Relaxed structures from a DFT study of a free-standing (110) film of 8 cation layers cut from tetragonal (P42/nmc) Hf0.5Zr0.5O2; indexed on a 3.6 × 3.6 × 5.2 Å cell, Hf and Zr in alternate planes, bare

They can include metastable forms, forms that only their symmetry keeps from distorting, and reference structures, such as a clean host or a free molecule. Many lattices were held, and may come from another functional. Learned potentials proposed many of the starting structures, and made any amorphous part.

A film (8 Hf, 32 O and 8 Zr atoms), relaxed in r2SCAN+rVV10:
48
Lattice="5.0625 0 0 0 5.1806 0 0 0 34.1" pbc="T T F"
O 3.973 1.784 6.982
O 1.406 4.249 7.147
Zr 2.708 0.512 7.86
Hf 0.144 3.002 8.085
O 3.894 4.385 8.786
O 1.313 1.515 8.967
O 3.829 1.72 9.564
O 1.142 3.942 9.811
Zr 4.886 0.205 10.497
Hf 2.382 2.634 10.762
O 3.766 4.039 11.599
O 1.237 1.141 11.707
O 3.725 1.42 12.053
O 1.395 3.643 12.363
Hf 5.048 2.459 13.196
Zr 2.593 5.14 13.22
O 3.939 3.691 14.346
O 1.39 1.599 14.394
O 3.905 1.073 14.52
O 1.563 4.283 14.803
Hf 2.638 2.649 15.736
Zr 0.095 0.068 15.818
O 3.962 1.636 16.949
O 3.929 4.13 17.024
O 1.398 1.073 17.077
O 1.429 3.567 17.148
Zr 2.624 5.132 18.283
Hf 0.106 2.551 18.364
O 4.092 0.918 19.295
O 1.371 4.125 19.579
O 3.919 3.602 19.706
O 1.405 1.507 19.755
Zr 0.057 0.058 20.879
Hf 2.513 2.741 20.902
O 3.917 1.551 21.736
O 1.185 3.773 22.046
O 3.759 4.053 22.393
O 1.224 1.153 22.502
Hf 4.904 2.559 23.338
Zr 2.345 4.988 23.603
O 3.662 1.252 24.289
O 1.287 3.474 24.536
O 3.834 3.678 25.133
O 1.352 0.808 25.313
Hf 2.666 2.189 26.015
Zr 0.168 4.679 26.24
O 3.927 0.943 26.951
O 1.432 3.408 27.118

A film (8 Hf, 32 O and 8 Zr atoms), relaxed in r2SCAN+rVV10:
48
Lattice="5.0625 0 0 0 5.1806 0 0 0 34.1" pbc="T T F"
O 1.083 3.443 7.001
O 3.653 0.961 7.14
Zr 2.344 4.715 7.878
Hf 4.902 2.212 8.083
O 1.169 0.857 8.805
O 3.729 3.685 8.969
O 1.221 3.526 9.589
O 3.903 1.261 9.792
Zr 0.174 5.038 10.525
Hf 2.685 2.593 10.753
O 1.322 1.176 11.622
O 3.823 4.079 11.704
O 1.341 3.79 12.088
O 3.715 1.569 12.316
Zr 2.531 0.065 13.217
Hf 0.049 2.712 13.219
O 1.223 1.535 14.369
O 3.738 3.652 14.377
O 1.241 4.142 14.571
O 3.637 0.983 14.726
Hf 2.522 2.597 15.735
Zr 5.053 0.022 15.821
O 1.271 1.098 17.048
O 3.803 1.657 17.044
O 3.802 4.136 17.047
O 1.272 3.625 17.051
Zr 2.549 0.021 18.274
Hf 0.015 2.598 18.361
O 3.974 0.978 19.358
O 1.299 4.147 19.532
O 1.32 1.54 19.728
O 3.861 3.652 19.718
Zr 0.004 0.074 20.878
Hf 2.479 2.728 20.881
O 3.883 1.58 21.77
O 1.184 3.801 22.015
O 3.763 4.089 22.392
O 1.208 1.187 22.477
Hf 4.902 2.601 23.341
Zr 2.35 5.043 23.577
O 3.678 1.276 24.3
O 1.298 3.534 24.512
O 3.851 3.701 25.128
O 1.353 0.865 25.294
Hf 2.68 2.224 26.014
Zr 0.178 4.724 26.221
O 3.932 0.974 26.954
O 1.439 3.453 27.099

A film (8 Hf, 32 O and 8 Zr atoms), relaxed in r2SCAN+rVV10:
48
Lattice="5.0625 0 0 0 5.1806 0 0 0 34.1" pbc="T T F"
O 3.964 1.762 7.011
O 1.398 4.227 7.174
Zr 2.701 0.489 7.888
Hf 0.138 2.98 8.112
O 3.885 4.36 8.814
O 1.307 1.493 8.993
O 3.822 1.693 9.595
O 1.133 3.917 9.837
Zr 4.877 0.177 10.527
Hf 2.374 2.608 10.788
O 3.753 4.015 11.627
O 1.23 1.115 11.732
O 3.718 1.395 12.087
O 1.382 3.618 12.387
Hf 5.048 2.425 13.228
Zr 2.587 5.107 13.249
O 1.392 1.553 14.412
O 3.934 3.653 14.379
O 3.903 1.036 14.555
O 1.555 4.233 14.827
Zr 0.088 0.016 15.844
Hf 2.633 2.603 15.767
O 3.953 1.586 16.993
O 1.398 1.034 17.083
O 3.927 4.084 17.062
O 1.423 3.531 17.172
Zr 2.619 5.107 18.307
Hf 0.109 2.514 18.391
O 4.082 0.885 19.35
O 1.385 4.085 19.602
O 1.423 1.473 19.736
O 3.944 3.557 19.759
Hf 2.533 2.665 20.934
Zr 0.059 5.172 20.898
O 3.948 1.502 21.808
O 1.263 3.752 22.067
O 1.28 1.178 22.408
O 3.826 4.054 22.467
Hf 5.029 2.505 23.37
Zr 2.417 5.093 23.586
O 3.471 1.566 24.316
O 1.045 3.882 24.529
O 1.034 1.288 25.131
O 3.539 4.073 25.264
Hf 2.403 2.558 26.019
Zr 4.997 5.101 26.187
O 3.653 1.316 26.956
O 1.148 3.805 27.089

A film (8 Hf, 32 O and 8 Zr atoms), relaxed in r2SCAN+rVV10:
48
Lattice="5.0625 0 0 0 5.1806 0 0 0 34" pbc="T T F"
O 0.953 1.53 6.983
O 3.575 4.07 7.121
Zr 2.196 0.242 7.871
Hf 4.802 2.79 8.064
O 3.511 1.41 8.848
O 1.141 4.033 8.925
O 1.025 1.411 9.552
O 3.788 3.819 9.755
Hf 2.474 2.457 10.529
Zr 0.05 5.096 10.684
O 3.88 1.485 11.65
O 1.383 3.759 11.669
O 1.328 1.167 12.037
O 4.05 4.137 12.262
Zr 2.599 0.035 13.176
Hf 0.082 2.588 13.184
O 3.968 1.059 14.323
O 1.357 4.06 14.332
O 1.393 1.525 14.504
O 3.966 3.56 14.648
Zr 0.106 5.141 15.685
Hf 2.623 2.544 15.77
O 1.418 0.976 16.937
O 3.928 1.527 16.996
O 1.396 3.616 17.004
O 3.947 4.167 17.06
Hf 0.091 2.601 18.229
Zr 2.639 0.005 18.313
O 1.438 1.588 19.348
O 3.927 3.624 19.496
O 3.89 1.088 19.668
O 1.439 4.09 19.678
Hf 2.613 2.56 20.814
Zr 0.068 5.111 20.825
O 1.517 1.015 21.736
O 3.854 3.983 21.962
O 3.913 1.392 22.331
O 1.343 3.669 22.35
Zr 2.577 0.059 23.315
Hf 4.999 2.697 23.472
O 1.252 1.333 24.243
O 3.549 3.742 24.448
O 3.667 1.121 25.075
O 0.971 3.74 25.154
Hf 2.263 2.361 25.935
Zr 4.72 4.91 26.129
O 1.038 1.08 26.879
O 3.477 3.621 27.017

A film (8 Hf, 32 O and 8 Zr atoms), relaxed in r2SCAN+rVV10:
48
Lattice="5.0625 0 0 0 5.1806 0 0 0 34" pbc="T T F"
O 0.885 1.712 7.03
O 3.433 4.293 6.987
Zr 2.119 0.431 7.914
Hf 4.643 3.043 7.919
O 3.533 1.605 8.804
O 0.99 4.16 8.834
O 3.635 4.026 9.628
O 1.16 1.392 9.676
Hf 2.594 2.542 10.574
Zr 0.056 5.101 10.646
O 3.823 1.325 11.625
O 1.251 3.693 11.63
O 3.843 3.881 12.115
O 1.235 1.085 12.162
Hf 0.02 2.497 13.187
Zr 2.556 5.08 13.16
O 3.864 1.02 14.285
O 1.224 3.988 14.288
O 1.259 1.452 14.621
O 3.818 3.56 14.577
Zr 0.011 5.094 15.686
Hf 2.556 2.51 15.763
O 3.799 1.437 16.966
O 1.259 3.536 16.967
O 3.8 4.08 16.999
O 1.238 0.902 17.063
Hf 0.012 2.473 18.218
Zr 2.528 5.05 18.317
O 3.726 3.447 19.38
O 1.225 1.444 19.505
O 1.263 3.975 19.638
O 3.717 0.955 19.661
Hf 2.537 2.485 20.824
Zr 0.014 5.109 20.809
O 3.619 4.058 21.741
O 1.274 1.049 21.969
O 3.783 1.403 22.339
O 1.23 3.642 22.315
Zr 2.556 4.996 23.312
Hf 0.136 2.354 23.467
O 3.882 3.714 24.24
O 1.587 1.315 24.447
O 4.159 1.302 25.144
O 1.465 3.932 25.064
Hf 2.866 2.684 25.926
Zr 0.409 0.137 26.124
O 4.094 3.965 26.872
O 1.652 1.426 27.013

A film (8 Hf, 32 O and 8 Zr atoms), relaxed in r2SCAN+rVV10:
48
Lattice="5.0625 0 0 0 5.1806 0 0 0 34" pbc="T T F"
O 3.664 1.308 6.995
O 1.104 3.804 7.116
Zr 2.449 0.013 7.896
Hf 4.921 2.56 8.056
O 0.999 1.051 8.815
O 3.546 3.819 8.948
O 3.567 1.23 9.558
O 0.928 3.562 9.751
Zr 4.949 0.03 10.5
Hf 2.491 2.624 10.7
O 1.289 1.083 11.609
O 3.789 3.961 11.672
O 3.786 1.39 12.021
O 1.387 3.643 12.248
Hf 5.048 2.487 13.151
Zr 2.564 5.15 13.175
O 1.387 1.567 14.309
O 3.914 3.661 14.344
O 3.883 1.051 14.489
O 1.499 4.229 14.703
Hf 2.607 2.612 15.687
Zr 0.057 0.016 15.766
O 3.914 1.598 16.925
O 1.367 1.057 16.989
O 3.898 4.1 17.002
O 1.385 3.561 17.072
Zr 2.591 5.143 18.227
Hf 0.077 2.545 18.307
O 4.04 0.923 19.286
O 1.357 4.109 19.51
O 1.39 1.5 19.647
O 3.922 3.589 19.684
Zr 0.036 0.009 20.82
Hf 2.517 2.675 20.845
O 3.929 1.523 21.737
O 1.256 3.77 21.979
O 1.264 1.196 22.323
O 3.821 4.079 22.389
Hf 5.02 2.527 23.291
Zr 2.41 5.118 23.502
O 3.458 1.592 24.237
O 1.034 3.91 24.444
O 1.019 1.317 25.048
O 3.527 4.099 25.183
Hf 2.392 2.582 25.938
Zr 4.985 5.126 26.104
O 3.641 1.341 26.876
O 1.136 3.831 27.005

A film (8 Hf, 32 O and 8 Zr atoms), relaxed in r2SCAN+rVV10:
48
Lattice="5.0625 0 0 0 5.1806 0 0 0 34.5" pbc="T T F"
O 4.102 2.538 6.98
O 1.574 4.92 7.219
Zr 2.827 1.272 7.845
Hf 0.258 3.718 8.123
O 4.08 0.017 8.671
O 1.371 2.15 9.021
O 3.873 2.473 9.58
O 1.136 4.538 9.947
Zr 4.977 0.959 10.465
Hf 2.435 3.278 10.832
O 3.66 4.86 11.309
O 1.372 1.71 11.783
O 3.922 2.105 12.176
O 1.602 4.112 12.618
Zr 2.847 0.528 13.107
Hf 0.318 2.824 13.504
O 4.154 4.419 13.964
O 1.39 1.267 14.465
O 3.904 1.671 14.806
O 1.164 3.678 15.262
Zr 4.976 0.081 15.758
Hf 2.432 2.373 16.151
O 3.69 3.954 16.644
O 1.353 0.837 17.109
O 3.897 1.225 17.459
O 1.56 3.261 17.879
Zr 2.852 4.793 18.423
Hf 0.293 1.968 18.784
O 4.075 3.482 19.382
O 1.425 0.476 19.727
O 3.958 0.755 20.109
O 1.246 2.98 20.456
Zr 5.043 4.378 21.216
Hf 2.499 1.632 21.252
O 3.737 3.025 22.022
O 1.035 0.716 22.333
O 3.571 0.532 22.81
O 0.955 3.445 23.05
Hf 4.714 2.011 23.729
Zr 2.145 4.767 24.016
O 3.453 3.284 24.653
O 1.079 1.113 24.909
O 3.632 0.873 25.552
O 1.202 3.806 25.773
Hf 2.493 2.39 26.42
Zr 5.047 5.09 26.661
O 3.767 3.618 27.352
O 1.249 1.191 27.52
